Relaxed structures from a DFT study of the aqueous cleavage of the In-Sb bond of In(OH)2(H2O)-SbH2 (a cluster model of InSb) by acid hydrolysis with H3O⁺; 3 further explicit waters, hydrolysis

They can include metastable forms and fragments. Learned potentials proposed many of the starting structures.

The reactants' complex (15 H, 1 In, 7 O and 1 Sb atoms, charge +1, singlet), relaxed in B3LYP-D4 in a continuum of water:
24
pbc="F F F"
O -1.301 -0.477 -0.825
In -0.753 -1.08 1.258
O 1.149 0.157 1.217
O -0.328 2.025 -1.187
Sb -0.248 -3.784 1.609
O 1.898 0.417 -1.379
O 0.525 -1.799 -2.299
O -0.268 2.477 1.491
O -1.885 0.472 2.062
H 0.759 -2.562 -1.746
H 1.545 0.182 0.306
H -0.332 2.383 -0.265
H -0.748 2.695 -1.748
H -1.639 -4.14 0.662
H 0.732 -3.733 0.195
H 2.745 0.809 -1.64
H 1.217 1.121 -1.493
H -1.044 0.469 -1
H 1.179 -1.103 -2.06
H -0.73 -1.014 -1.442
H -0.976 1.848 1.825
H -0.269 3.253 2.071
H 0.877 1.09 1.398
H -2.105 0.295 2.989

The products' complex (15 H, 1 In, 7 O and 1 Sb atoms, charge +1, singlet), relaxed in B3LYP-D4 in a continuum of water:
24
pbc="F F F"
O -1.429 -2.236 0.482
In -1.605 0.037 0.365
O 0.04 0.135 1.812
O -1.586 2.322 0.509
Sb 2.219 2.2 -0.421
O -0.819 -0.065 -1.533
O 0.687 -2.219 -1.198
O -3.453 0.092 1.217
O 2.029 -1.351 1.003
H -1.281 -2.58 1.379
H 0.378 1.039 1.931
H -2.42 2.739 0.234
H -0.892 2.732 -0.038
H 2.506 0.875 -1.474
H 3.196 3.237 -1.386
H 0.917 -2.741 -1.981
H -0.647 -2.512 -0.061
H -0.358 0.766 -1.733
H 1.681 -1.712 0.15
H 0.217 -1.393 -1.513
H 0.814 2.647 -1.313
H -3.798 -0.811 1.297
H 0.838 -0.424 1.522
H 2.766 -0.774 0.751

An intermediate (15 H, 1 In, 7 O and 1 Sb atoms, charge +1, singlet), relaxed in B3LYP-D4 in a continuum of water:
24
pbc="F F F"
O 0.253 1.475 0.566
In 1.155 -0.333 0.028
O 3.183 -0.517 -0.238
O 1.343 -0.867 2.289
Sb -0.7 -2.423 -0.361
O -1.536 0.34 -2.745
O 0.192 1.357 3.223
O -2.274 1.255 -0.299
O 1.051 0.309 -2.179
H 0.685 2.217 0.114
H 3.576 -0.889 0.566
H 0.846 -1.669 2.521
H 0.929 -0.122 2.811
H -0.675 -3.16 -1.871
H -2.321 -2.01 -0.194
H -1.802 0.963 -3.438
H -0.565 -3.736 0.682
H -1.895 0.714 -1.897
H 0.203 1.582 2.25
H 0.806 1.979 3.643
H -1.352 1.402 0.057
H -2.698 2.126 -0.283
H 0.092 0.324 -2.479
H 1.507 -0.318 -2.764
